Relaxed crystal structures

BaV4O8 (C2/m), relaxed in r2SCAN+U:
{"group": "C2/m", "cell": {"a": 10.037, "b": 5.948, "c": 8.062, "beta": 128.11}, "sites": [["Ba", "2a", 0, 0, 0], ["V", "4h", 0, 0.2584, 0.5], ["V", "4i", 0.256, 0, 0.529], ["O", "4i", 0.1678, 0, 0.6665], ["O", "4i", 0.3309, 0, 0.3461], ["O", "8j", 0.0907, 0.2452, 0.3377]]}
